Relaxed structures: Fm-3m YB12(110) on Fm-3m TiN(100)

2 cells of YB12(110) on 9 of TiN(100), with [1-12] along [011]; the film is strained by +3.9% and −2.1% in the plane and +0.2% along its normal. The learned potential PET-MAD placed the film on the substrate, for up to three pairs of terminations. DFT then relaxed up to 6 Å on each side of the interface, with the rest of the substrate held and the rest of the film rigid, and the same atoms of each slab alone.

The interface (96 B, 54 N, 54 Ti and 8 Y atoms), relaxed in r2SCAN+rVV10:
212
Lattice="-8.9787 0 0 -2.9929 -8.9787 0 0 0 35.84" pbc="T T F"
N -8.977 -5.986 6.924
N -5.984 -5.986 6.924
N -2.992 -5.986 6.924
N -8.977 -2.993 6.924
N -5.984 -2.993 6.924
N -2.992 -2.993 6.924
N -8.977 0 6.924
N -5.984 0 6.924
N -2.991 0 6.924
Ti -10.475 -7.485 7.106
Ti -7.482 -7.485 7.106
Ti -4.489 -7.485 7.106
Ti -7.482 -4.492 7.106
Ti -4.489 -4.492 7.106
Ti -1.496 -4.492 7.106
Ti -7.482 -1.499 7.106
Ti -4.489 -1.499 7.106
Ti -1.496 -1.499 7.106
N -10.475 -7.484 9.087
N -7.482 -7.484 9.087
N -4.49 -7.484 9.087
Ti -8.981 -5.988 9.107
Ti -5.988 -5.988 9.107
Ti -2.995 -5.988 9.107
N -7.482 -4.491 9.087
N -4.49 -4.491 9.087
N -1.497 -4.491 9.087
Ti -8.981 -2.995 9.107
Ti -5.988 -2.995 9.107
Ti -2.995 -2.995 9.107
N -7.483 -1.498 9.087
N -4.49 -1.498 9.087
N -1.497 -1.498 9.087
Ti -5.988 -0.002 9.107
Ti -2.995 -0.002 9.107
Ti -0.002 -0.002 9.107
Ti -10.478 -7.482 11.187
Ti -7.485 -7.482 11.187
Ti -4.492 -7.482 11.187
N -8.979 -5.987 11.217
N -5.986 -5.987 11.217
N -2.993 -5.987 11.217
Ti -7.485 -4.49 11.187
Ti -4.492 -4.49 11.187
Ti -1.499 -4.49 11.187
N -8.979 -2.994 11.217
N -5.986 -2.994 11.217
N -2.993 -2.994 11.217
Ti -7.485 -1.497 11.187
Ti -4.492 -1.497 11.187
Ti -1.499 -1.497 11.187
N -5.986 -0.001 11.217
N -2.993 -0.001 11.217
N -0.001 -0.001 11.217
N -10.472 -7.483 13.292
N -7.487 -7.483 13.289
N -4.49 -7.483 13.294
Ti -8.977 -5.988 13.312
Ti -5.99 -5.992 13.307
Ti -2.99 -5.977 13.289
N -7.483 -4.495 13.292
N -4.491 -4.491 13.293
N -1.501 -4.491 13.298
Ti -5.988 -2.981 13.342
Ti -2.998 -2.989 13.313
N -7.488 -1.498 13.317
N -4.486 -1.504 13.312
N -1.501 -1.5 13.328
Ti -5.978 -0.019 13.337
Ti -8.985 -2.987 13.364
Ti -3.001 -0.014 13.357
Ti -0.001 -0.004 13.362
Ti -10.484 -7.471 15.398
Ti -7.487 -7.477 15.394
Ti -4.48 -7.462 15.395
N -2.993 -5.989 15.449
Ti -7.484 -4.498 15.409
Ti -4.469 -4.494 15.407
Ti -1.522 -4.478 15.414
N -6.001 -3.007 15.443
Ti -4.492 -1.555 15.425
Ti -7.476 -1.481 15.435
Ti -1.512 -1.521 15.44
N -5.969 -0.012 15.448
N -8.975 -5.985 15.463
N -5.993 -5.988 15.461
N -8.979 -2.991 15.483
N -2.989 -2.998 15.478
N -3.002 -0.013 15.469
N -0.009 -0.003 15.512
N -10.392 -7.532 17.41
N -4.587 -7.535 17.404
N -4.532 -4.457 17.421
N -10.413 -4.438 17.431
Ti -8.987 -8.908 17.505
Ti -6.005 -8.917 17.451
N -7.465 -7.519 17.458
N -7.504 -4.466 17.462
Ti -8.995 -3.072 17.493
Ti -5.971 -3.094 17.5
Ti -2.986 -8.819 17.586
N -4.485 -1.595 17.636
Ti -8.949 -5.999 17.724
Ti -5.993 -6.007 17.745
Ti -2.984 -5.994 17.706
N -7.468 -1.447 17.659
N -1.513 -1.504 17.765
Ti -3.014 -3.167 18.027
B -7.448 -1.766 19.183
B -4.548 -1.531 19.197
B -1.509 -1.456 19.294
B -3.167 -7.376 19.608
B -10.669 -6.205 19.594
B -7.49 -5.979 19.631
B -4.275 -6.004 19.594
B -2.691 -4.768 19.645
B -6.343 -3.007 19.747
B -5.439 -0.107 19.763
B -8.884 -1.664 20.123
B -3.065 -1.641 20.131
B -9.073 -6.151 20.224
B -5.853 -6.038 20.227
B -0.757 -0.035 20.227
B -2.063 -3.169 20.275
B -8.056 -7.582 20.409
B -6.774 -4.524 20.428
B -5.997 -1.527 20.376
B -2.991 -6.067 20.689
B -2.45 -0.092 20.857
B -6.399 -7.587 20.959
B -8.43 -4.635 20.959
B -9.392 -3.167 20.957
Y -10.398 -8.349 21.274
Y -4.464 -3.838 21.287
B -2.957 -1.61 21.932
B -8.933 -6.109 22.03
B -8.929 -1.653 21.954
B -1.001 -0.124 22.026
B -5.954 -6.15 22.055
B -1.869 -3.113 22.065
B -5.962 -1.569 22.115
B -7.805 -7.567 22.169
B -6.986 -4.606 22.17
B -2.967 -6.077 22.29
B -7.512 -1.627 22.91
B -4.381 -1.609 22.896
B -1.459 -1.601 22.929
B -3.524 -7.64 22.974
B -10.348 -6.089 22.973
B -7.446 -6.068 23.006
B -4.536 -6.147 22.989
B -2.34 -4.567 22.989
B -6.504 -3.119 22.983
B -5.332 -0.08 22.986
Y -5.926 -8.37 23.84
B -10.91 -7.602 23.766
B -3.943 -4.625 23.756
Y -8.926 -3.84 23.829
B -4.908 -3.115 23.778
B -6.944 -0.121 23.761
B -10.413 -6.111 24.746
B -7.432 -6.098 24.726
B -4.45 -6.097 24.746
B -7.443 -1.608 24.746
B -4.427 -1.621 24.746
B -1.446 -1.608 24.726
B -3.442 -7.599 24.752
B -2.438 -4.604 24.752
B -6.435 -3.109 24.752
B -5.431 -0.114 24.752
B -7.968 -7.62 25.589
B -8.97 -6.132 25.608
B -5.893 -6.076 25.608
B -6.888 -4.58 25.589
B -1.982 -3.131 25.589
B -8.886 -1.587 25.608
B -2.984 -1.643 25.608
B -0.902 -0.091 25.589
B -2.941 -6.1 25.655
B -5.934 -1.611 25.655
Y -10.423 -8.349 26.374
B -6.402 -7.621 26.39
B -8.456 -4.589 26.393
Y -4.437 -3.86 26.374
B -9.395 -3.131 26.39
B -2.47 -0.099 26.393
B -7.867 -7.561 27.422
B -5.962 -6.18 27.418
B -2.94 -6.099 27.392
B -8.912 -6.031 27.417
B -6.985 -4.629 27.418
B -1.881 -3.072 27.422
B -8.955 -1.69 27.418
B -5.933 -1.61 27.392
B -2.926 -1.542 27.417
B -0.999 -0.14 27.418
B -3.538 -7.619 28.256
B -4.495 -6.189 28.311
B -7.437 -6.087 28.265
B -10.372 -6.004 28.31
B -2.346 -4.574 28.264
B -6.531 -3.13 28.256
B -7.488 -1.699 28.311
B -1.451 -1.597 28.265
B -4.386 -1.514 28.31
B -5.339 -0.085 28.264
B -10.905 -7.551 28.769
B -3.958 -4.643 28.777
B -4.92 -3.062 28.769
B -6.95 -0.153 28.777
Y -5.934 -8.349 28.956
Y -8.927 -3.859 28.956

The strained slab of Fm-3m YB12(110) alone (96 B and 8 Y atoms), relaxed in r2SCAN+rVV10:
104
Lattice="-8.9787 0 0 -2.9929 -8.9787 0 0 0 23.04" pbc="T T F"
B -3.143 -7.393 6.803
B -10.726 -6.32 6.799
B -6.136 -2.904 6.803
B -4.74 -1.83 6.799
B -4.476 -6.458 6.895
B -7.468 -1.968 6.895
B -2.211 -4.71 6.966
B -5.204 -0.221 6.966
B -7.641 -5.811 7.06
B -1.656 -1.321 7.06
B -7.874 -7.596 7.448
B -5.993 -6.202 7.434
B -1.889 -3.107 7.448
B -8.986 -1.713 7.434
B -3.745 -8.959 7.529
B -9.156 -6.239 7.494
B -6.738 -4.469 7.529
B -3.17 -1.75 7.494
B -3.129 -5.89 7.773
B -6.121 -1.401 7.773
B -8.408 -4.674 8.19
B -2.422 -0.184 8.19
B -6.358 -7.709 8.296
B -9.351 -3.22 8.296
Y -10.382 -8.368 8.446
Y -4.396 -3.878 8.446
B -5.995 -6.262 9.346
B -8.965 -6.181 9.299
B -6.871 -4.624 9.327
B -8.988 -1.772 9.346
B -2.979 -1.692 9.299
B -0.885 -0.135 9.327
B -7.778 -7.587 9.367
B -1.793 -3.098 9.368
B -3.068 -5.935 9.459
B -6.061 -1.446 9.459
B -3.425 -7.612 10.205
B -10.421 -6.155 10.2
B -7.49 -6.035 10.235
B -6.418 -3.122 10.205
B -4.435 -1.666 10.2
B -1.505 -1.545 10.235
B -4.555 -6.22 10.262
B -2.306 -4.568 10.263
B -7.548 -1.731 10.262
B -5.299 -0.079 10.263
B -10.875 -7.655 11.047
B -3.922 -4.676 10.984
B -4.889 -3.166 11.047
B -6.915 -0.187 10.984
Y -5.9 -8.395 11.116
Y -8.893 -3.906 11.116
B -3.435 -7.621 12.023
B -10.405 -6.133 12.017
B -7.425 -6.12 11.997
B -4.442 -6.119 12.017
B -2.43 -4.626 12.023
B -6.427 -3.132 12.023
B -7.435 -1.63 12.017
B -4.419 -1.644 12.017
B -1.439 -1.631 11.997
B -5.423 -0.137 12.023
B -7.961 -7.643 12.86
B -8.963 -6.154 12.879
B -5.886 -6.099 12.879
B -2.933 -6.123 12.926
B -6.88 -4.602 12.86
B -1.975 -3.153 12.86
B -2.977 -1.665 12.879
B -8.878 -1.609 12.879
B -5.926 -1.633 12.926
B -0.894 -0.113 12.86
Y -10.415 -8.371 13.645
Y -4.429 -3.882 13.645
B -6.395 -7.643 13.662
B -8.448 -4.611 13.665
B -9.388 -3.154 13.662
B -2.462 -0.122 13.665
B -7.859 -7.583 14.693
B -5.954 -6.202 14.69
B -8.904 -6.054 14.689
B -2.932 -6.122 14.663
B -6.977 -4.652 14.689
B -1.874 -3.094 14.693
B -8.947 -1.713 14.69
B -5.925 -1.632 14.663
B -2.918 -1.564 14.689
B -0.991 -0.162 14.689
B -3.53 -7.641 15.527
B -7.429 -6.109 15.536
B -2.338 -4.596 15.535
B -6.523 -3.152 15.527
B -1.443 -1.62 15.536
B -5.331 -0.107 15.535
B -4.488 -6.211 15.582
B -10.364 -6.026 15.581
B -7.481 -1.722 15.582
B -4.378 -1.536 15.581
B -10.898 -7.574 16.04
B -3.95 -4.665 16.048
B -4.912 -3.084 16.04
B -6.943 -0.175 16.048
Y -5.927 -8.371 16.227
Y -8.92 -3.881 16.227

The interface (96 B, 54 N, 54 Ti and 8 Y atoms), relaxed in r2SCAN+rVV10:
212
Lattice="-8.9787 0 0 -2.9929 -8.9787 0 0 0 36" pbc="T T F"
N -8.977 -5.986 6.53
N -5.984 -5.986 6.53
N -2.992 -5.986 6.53
N -8.977 -2.993 6.53
N -5.984 -2.993 6.53
N -2.992 -2.993 6.53
N -8.977 0 6.53
N -5.984 0 6.53
N -2.991 0 6.53
Ti -10.475 -7.485 6.712
Ti -7.482 -7.485 6.712
Ti -4.489 -7.485 6.712
Ti -7.482 -4.492 6.712
Ti -4.489 -4.492 6.712
Ti -1.496 -4.492 6.712
Ti -7.482 -1.499 6.712
Ti -4.489 -1.499 6.712
Ti -1.496 -1.499 6.712
N -10.475 -7.484 8.693
N -7.482 -7.484 8.693
N -4.49 -7.484 8.693
Ti -8.981 -5.988 8.713
Ti -5.988 -5.988 8.713
Ti -2.995 -5.988 8.713
N -7.482 -4.491 8.693
N -4.49 -4.491 8.693
N -1.497 -4.491 8.693
Ti -8.981 -2.995 8.713
Ti -5.988 -2.995 8.713
Ti -2.995 -2.995 8.713
N -7.483 -1.498 8.693
N -4.49 -1.498 8.693
N -1.497 -1.498 8.693
Ti -5.988 -0.002 8.713
Ti -2.995 -0.002 8.713
Ti -0.002 -0.002 8.713
Ti -10.478 -7.482 10.793
Ti -7.485 -7.482 10.793
Ti -4.492 -7.482 10.793
N -8.979 -5.987 10.823
N -5.986 -5.987 10.823
N -2.993 -5.987 10.823
Ti -7.485 -4.49 10.793
Ti -4.492 -4.49 10.793
Ti -1.499 -4.49 10.793
N -8.979 -2.994 10.823
N -5.986 -2.994 10.823
N -2.993 -2.994 10.823
Ti -7.485 -1.497 10.793
Ti -4.492 -1.497 10.793
Ti -1.499 -1.497 10.793
N -5.986 -0.001 10.823
N -2.993 -0.001 10.823
N -0.001 -0.001 10.823
Ti -5.972 -8.969 12.95
N -10.47 -7.475 12.923
N -7.489 -7.483 12.926
N -4.495 -7.489 12.898
Ti -8.976 -5.976 12.923
N -7.494 -4.496 12.899
N -4.484 -4.484 12.901
N -1.496 -4.486 12.915
Ti -8.961 -2.978 12.905
Ti -3.002 -3.008 12.906
N -7.486 -1.5 12.893
N -4.484 -1.492 12.911
N -1.502 -1.506 12.91
Ti -6.002 -0.011 12.948
Ti -5.981 -5.974 12.96
Ti -3.01 -5.999 12.964
Ti -5.994 -3.001 12.951
Ti -8.975 -0.005 12.956
N -5.974 -8.965 15.047
Ti -10.428 -7.453 15.043
Ti -7.522 -7.484 15.026
Ti -4.503 -7.484 15.008
Ti -10.453 -4.459 15.02
Ti -7.542 -4.51 15.01
Ti -4.46 -4.447 15.013
N -8.977 -2.997 15.012
N -5.99 -2.994 15.043
N -2.999 -2.995 15.047
Ti -1.516 -1.564 15.021
Ti -7.505 -1.514 15.001
Ti -4.454 -1.468 15.041
N -2.994 -8.976 15.068
N -8.983 -5.987 15.096
N -5.987 -5.976 15.093
N -2.99 -5.987 15.07
N -6.011 -0.003 15.068
Ti -6.042 -3.045 17.016
Ti -5.838 -8.876 17.111
Ti -3.049 -6.032 17.073
Ti -5.926 -5.923 17.13
N -7.438 -4.473 17.084
N -1.493 -4.442 17.061
N -1.491 -1.59 17.07
N -4.469 -1.451 17.057
Ti -8.955 -0.013 17.078
N -7.497 -7.508 17.236
N -4.459 -7.445 17.154
N -4.515 -4.479 17.167
N -7.5 -1.545 17.15
Ti -6.14 -0.057 17.168
N -10.518 -7.495 17.268
Ti -8.938 -5.918 17.398
Ti -3.029 -3.085 17.547
Ti -8.849 -3.031 17.668
B -10.502 -4.667 18.518
B -1.453 -1.3 18.508
B -4.461 -1.063 18.451
B -7.889 -7.604 18.692
B -8.924 -4.707 19.274
B -2.93 -0.642 19.266
B -5.589 -0.174 19.383
B -2.708 -4.012 19.533
B -8.098 -6.175 19.565
B -2.213 -2.201 19.727
B -9.337 -1.842 19.796
B -8.261 -3.276 19.934
Y -10.445 -7.372 20.031
B -6.402 -6.598 19.993
B -5.391 -8.027 20.087
Y -4.727 -2.798 20.279
B -8.905 -5.229 20.947
B -3.918 -7.98 20.966
B -6.042 -5.139 21.04
B -2.896 -0.794 20.974
B -8.996 -0.59 21.044
B -3.021 -4.666 21.103
B -7.013 -3.51 21.102
B -5.932 -0.389 21.053
B -7.718 -6.494 21.234
B -1.53 -1.989 21.242
B -3.334 -6.467 21.802
B -10.385 -5.183 21.824
B -4.513 -5.078 21.908
B -6.427 -2.018 21.939
B -7.489 -0.574 21.907
B -4.343 -0.644 21.89
B -8.195 -8.032 22.04
B -1.45 -0.426 22.019
B -7.494 -4.953 22.053
B -2.09 -3.545 22.126
B -3.835 -3.576 22.641
B -9.867 -8.055 22.695
B -10.821 -6.588 22.749
Y -5.847 -7.22 22.797
B -4.831 -2.085 22.766
Y -8.787 -2.753 22.884
B -3.342 -6.493 23.69
B -10.359 -5.007 23.666
B -7.403 -4.986 23.735
B -4.389 -4.988 23.715
B -6.322 -2.003 23.739
B -7.383 -0.502 23.724
B -4.378 -0.547 23.708
B -1.431 -0.47 23.724
B -8.403 -8.014 23.778
B -2.409 -3.522 23.819
B -3.871 -7.972 24.554
B -7.913 -6.517 24.601
B -8.918 -5.033 24.635
B -5.853 -4.96 24.632
B -6.864 -3.483 24.554
B -1.927 -2.027 24.601
B -8.846 -0.47 24.632
B -2.933 -0.543 24.635
B -2.885 -4.997 24.656
B -5.878 -0.508 24.656
B -5.416 -7.979 25.392
B -6.352 -6.516 25.407
B -8.409 -3.49 25.392
B -9.345 -2.026 25.407
Y -10.366 -7.242 25.462
Y -4.38 -2.753 25.462
B -3.915 -8.056 26.328
B -6.908 -3.567 26.328
B -7.825 -6.45 26.415
B -5.908 -5.11 26.416
B -2.89 -5.044 26.383
B -8.85 -4.902 26.432
B -1.839 -1.961 26.415
B -8.901 -0.621 26.416
B -5.883 -0.555 26.383
B -2.864 -0.412 26.432
B -3.449 -6.592 27.117
B -6.442 -2.103 27.117
B -8.3 -7.961 27.229
B -2.314 -3.472 27.229
B -4.418 -5.168 27.298
B -7.392 -4.978 27.347
B -10.318 -4.873 27.3
B -7.411 -0.678 27.298
B -1.406 -0.489 27.347
B -4.332 -0.383 27.3
B -9.866 -7.942 27.949
B -10.865 -6.396 27.873
B -3.88 -3.453 27.949
B -4.879 -1.906 27.873
Y -5.922 -7.165 28.14
Y -8.915 -2.675 28.14
B -3.462 -6.194 28.842
B -6.454 -1.704 28.842
B -7.182 -4.723 29.003
B -1.196 -0.233 29.003
B -4.19 -4.736 29.09
B -7.183 -0.246 29.09
B -3.723 -7.72 29.357
B -6.716 -3.231 29.357
B -5.711 -4.553 29.569
B -8.704 -0.064 29.569

The strained slab of Fm-3m YB12(110) alone (96 B and 8 Y atoms), relaxed in r2SCAN+rVV10:
104
Lattice="-8.9787 0 0 -2.9929 -8.9787 0 0 0 24" pbc="T T F"
B -8.495 -8.021 6.677
B -2.508 -3.53 6.674
B -6.896 -7.955 7.133
B -9.889 -3.464 7.137
B -8.131 -6.493 7.17
B -2.144 -2.002 7.166
B -9.118 -5.054 7.279
B -1.966 -4.888 7.257
B -3.131 -0.567 7.279
B -4.956 -0.401 7.256
B -5.503 -8.109 8.018
B -8.494 -3.62 8.016
Y -10.498 -7.345 8.088
B -6.536 -6.489 8.084
Y -4.512 -2.859 8.088
B -9.529 -1.996 8.086
B -5.921 -5.066 8.808
B -8.912 -0.574 8.808
B -4.025 -8.149 8.919
B -2.777 -5.184 8.928
B -7.019 -3.66 8.921
B -5.768 -0.696 8.928
B -8.112 -6.612 9.034
B -2.129 -2.122 9.031
B -8.925 -5.053 9.113
B -2.942 -0.564 9.112
B -4.435 -5.035 9.703
B -7.426 -0.544 9.703
B -8.548 -8.114 9.808
B -3.514 -6.636 9.769
B -2.56 -3.624 9.808
B -6.508 -2.148 9.77
B -7.364 -5.205 9.884
B -1.378 -0.715 9.882
B -10.365 -5.009 9.976
B -4.38 -0.519 9.977
B -10.029 -8.072 10.703
Y -5.954 -7.334 10.676
B -10.951 -6.589 10.659
B -4.043 -3.583 10.701
Y -8.947 -2.844 10.678
B -4.966 -2.1 10.658
B -8.468 -8.138 11.607
B -3.491 -6.602 11.583
B -7.418 -5.185 11.596
B -4.471 -5.079 11.592
B -2.483 -3.649 11.607
B -6.484 -2.113 11.583
B -1.432 -0.696 11.595
B -7.464 -0.59 11.592
B -10.443 -5.158 11.684
B -4.458 -0.669 11.684
B -3.94 -8.11 12.432
B -6.933 -3.621 12.432
B -7.982 -6.655 12.479
B -8.987 -5.171 12.513
B -5.922 -5.098 12.51
B -2.954 -5.135 12.534
B -1.996 -2.165 12.479
B -3.001 -0.681 12.513
B -8.915 -0.608 12.51
B -5.947 -0.646 12.534
B -5.485 -8.117 13.27
Y -10.435 -7.38 13.34
B -6.421 -6.654 13.285
B -8.478 -3.627 13.27
Y -4.449 -2.891 13.34
B -9.414 -2.164 13.285
B -3.984 -8.194 14.206
B -6.977 -3.705 14.206
B -7.894 -6.588 14.293
B -5.977 -5.248 14.294
B -2.959 -5.182 14.261
B -8.918 -5.04 14.31
B -1.908 -2.099 14.293
B -8.97 -0.759 14.294
B -5.952 -0.693 14.261
B -2.933 -0.55 14.31
B -3.518 -6.73 14.995
B -6.511 -2.24 14.995
B -8.369 -8.099 15.107
B -2.383 -3.61 15.107
B -4.487 -5.306 15.176
B -7.46 -5.116 15.225
B -10.387 -5.011 15.178
B -7.48 -0.816 15.176
B -1.475 -0.626 15.225
B -4.401 -0.521 15.178
B -9.935 -8.08 15.827
B -10.934 -6.534 15.751
B -3.949 -3.591 15.827
B -4.948 -2.044 15.751
Y -5.991 -7.303 16.017
Y -8.983 -2.813 16.017
B -3.53 -6.332 16.72
B -6.523 -1.842 16.72
B -7.251 -4.861 16.881
B -1.265 -0.371 16.881
B -4.259 -4.874 16.968
B -7.252 -0.384 16.968
B -3.792 -7.858 17.235
B -6.785 -3.369 17.235
B -5.78 -4.691 17.447
B -8.773 -0.202 17.447

The interface (96 B, 54 N, 54 Ti and 8 Y atoms), relaxed in r2SCAN+rVV10:
212
Lattice="-8.9787 0 0 -2.9929 -8.9787 0 0 0 35.84" pbc="T T F"
N -8.977 -5.986 6.818
N -5.984 -5.986 6.818
N -2.992 -5.986 6.818
N -8.977 -2.993 6.818
N -5.984 -2.993 6.818
N -2.992 -2.993 6.818
N -8.977 0 6.818
N -5.984 0 6.818
N -2.991 0 6.818
Ti -10.475 -7.485 7
Ti -7.482 -7.485 7
Ti -4.489 -7.485 7
Ti -7.482 -4.492 7
Ti -4.489 -4.492 7
Ti -1.496 -4.492 7
Ti -7.482 -1.499 7
Ti -4.489 -1.499 7
Ti -1.496 -1.499 7
N -10.475 -7.484 8.981
N -7.482 -7.484 8.981
N -4.49 -7.484 8.981
Ti -8.981 -5.988 9.001
Ti -5.988 -5.988 9.001
Ti -2.995 -5.988 9.001
N -7.482 -4.491 8.981
N -4.49 -4.491 8.981
N -1.497 -4.491 8.981
Ti -8.981 -2.995 9.001
Ti -5.988 -2.995 9.001
Ti -2.995 -2.995 9.001
N -7.483 -1.498 8.981
N -4.49 -1.498 8.981
N -1.497 -1.498 8.981
Ti -5.988 -0.002 9.001
Ti -2.995 -0.002 9.001
Ti -0.002 -0.002 9.001
Ti -10.478 -7.482 11.081
Ti -7.485 -7.482 11.081
Ti -4.492 -7.482 11.081
N -8.979 -5.987 11.111
N -5.986 -5.987 11.111
N -2.993 -5.987 11.111
Ti -7.485 -4.49 11.081
Ti -4.492 -4.49 11.081
Ti -1.499 -4.49 11.081
N -8.979 -2.994 11.111
N -5.986 -2.994 11.111
N -2.993 -2.994 11.111
Ti -7.485 -1.497 11.081
Ti -4.492 -1.497 11.081
Ti -1.499 -1.497 11.081
N -5.986 -0.001 11.111
N -2.993 -0.001 11.111
N -0.001 -0.001 11.111
Ti -8.984 -8.966 13.193
N -10.468 -7.478 13.194
N -7.486 -7.479 13.198
N -4.489 -7.481 13.2
Ti -8.988 -5.984 13.211
Ti -5.988 -5.978 13.234
Ti -2.985 -5.987 13.238
N -7.488 -4.494 13.209
N -4.488 -4.49 13.191
N -1.5 -4.495 13.223
Ti -5.991 -2.992 13.248
Ti -2.99 -3.011 13.207
N -7.478 -1.494 13.176
N -4.489 -1.492 13.171
N -1.502 -1.502 13.181
Ti -8.969 -0.004 13.24
Ti -2.99 -0.001 13.247
Ti -8.987 -2.996 13.261
N -8.974 -8.975 15.337
N -5.984 -8.959 15.335
Ti -10.433 -7.458 15.321
Ti -7.511 -7.451 15.328
Ti -4.479 -4.507 15.315
N -5.986 -3.003 15.31
N -2.997 -2.996 15.342
Ti -7.45 -1.494 15.278
Ti -4.487 -1.469 15.268
Ti -1.527 -1.51 15.29
N -8.974 0 15.308
Ti -4.502 -7.446 15.367
N -8.987 -5.976 15.394
N -5.987 -5.985 15.373
N -2.999 -5.996 15.376
Ti -7.498 -4.55 15.389
Ti -1.519 -4.519 15.359
N -8.982 -3.003 15.352
Ti -9.047 -2.941 17.333
Ti -5.87 -2.888 17.294
N -4.485 -1.466 17.33
Ti -8.859 -0.088 17.285
N -10.499 -7.518 17.362
N -7.455 -7.459 17.402
N -4.502 -4.499 17.381
N -7.45 -1.517 17.392
N -1.493 -1.481 17.372
Ti -3.083 -0.045 17.362
N -4.471 -7.508 17.474
Ti -5.96 -5.968 17.549
Ti -2.995 -5.979 17.51
N -7.485 -4.475 17.487
Ti -3.029 -2.919 17.544
N -1.542 -4.476 17.599
Ti -5.969 -0.011 17.706
Ti -8.957 -6.163 17.8
B -2.09 -4.412 19.123
B -9.075 -7.579 19.646
Y -4.239 -8.129 19.7
Y -7.253 -3.849 19.703
B -3.114 -2.975 19.668
B -5.283 -0.108 19.857
B -5.843 -1.682 20.128
B -2.701 -5.981 20.175
B -5.756 -5.925 20.237
B -2.773 -1.412 20.212
B -6.611 -8.892 20.315
B -8.713 -5.966 20.296
B -4.727 -3.017 20.296
B -8.831 -1.334 20.278
B -10.681 -7.421 20.426
B -9.705 -4.493 20.364
B -4.198 -5.953 21.124
B -7.332 -1.617 21.077
B -4.422 -1.28 21.085
B -11.17 -8.941 21.248
B -6.165 -7.398 21.183
B -7.235 -5.954 21.217
B -5.228 -4.482 21.183
B -9.172 -2.908 21.154
B -1.312 -1.454 21.151
B -10.254 -5.894 21.286
B -3.756 -8.949 22.142
B -4.667 -7.439 22.135
Y -2.711 -3.772 22.097
Y -8.732 -8.084 22.167
B -6.742 -4.463 22.174
B -7.708 -2.999 22.165
B -1.343 -1.493 22.944
B -7.249 -1.43 22.937
B -4.338 -1.346 22.869
B -11.206 -8.909 23.031
B -6.214 -7.413 23.001
B -7.271 -5.951 23.006
B -10.248 -5.917 22.975
B -4.215 -5.929 22.972
B -5.18 -4.402 22.989
B -9.244 -2.943 23.01
B -6.712 -8.891 23.816
B -2.788 -5.931 23.845
B -9.719 -4.41 23.834
B -4.703 -2.903 23.797
B -2.799 -1.495 23.799
B -5.814 -1.439 23.821
B -10.736 -7.428 23.866
B -8.718 -5.939 23.866
B -5.753 -5.872 23.907
B -8.803 -1.397 23.891
B -8.259 -8.924 24.753
Y -4.239 -8.19 24.755
B -9.196 -7.459 24.752
B -2.273 -4.435 24.753
Y -7.232 -3.7 24.755
B -3.21 -2.969 24.752
B -6.66 -8.886 25.596
B -10.71 -7.421 25.645
B -2.835 -5.982 25.607
B -5.785 -5.871 25.642
B -9.653 -4.397 25.596
B -4.725 -2.932 25.645
B -5.828 -1.493 25.607
B -8.777 -1.382 25.642
B -8.742 -5.972 25.652
B -2.756 -1.483 25.652
B -10.323 -5.797 26.425
B -4.337 -1.308 26.425
B -11.139 -8.9 26.512
B -6.169 -7.439 26.476
B -7.292 -6.028 26.538
B -4.264 -6.004 26.524
B -5.154 -4.411 26.512
B -9.162 -2.949 26.476
B -7.257 -1.515 26.524
B -1.306 -1.539 26.538
Y -8.703 -8.172 27.328
Y -2.717 -3.683 27.328
B -4.667 -7.562 27.419
B -7.66 -3.073 27.419
B -6.71 -4.532 27.538
B -0.724 -0.043 27.538
B -10.419 -5.721 28.147
B -4.434 -1.231 28.147
B -11.053 -8.793 28.314
B -5.067 -4.304 28.314
B -6.072 -7.373 28.423
B -7.466 -6.043 28.37
B -9.065 -2.883 28.423
B -1.48 -1.554 28.37
B -4.425 -6.165 28.45
B -7.418 -1.676 28.45
B -2.863 -6.364 28.872
B -5.995 -5.574 28.873
B -9.391 -4.514 28.863
B -5.856 -1.875 28.872
B -8.988 -1.085 28.873
B -3.405 -0.025 28.863
B -10.438 -7.239 29.029
B -4.452 -2.75 29.029
B -9.048 -6.173 29.054
B -3.062 -1.683 29.054
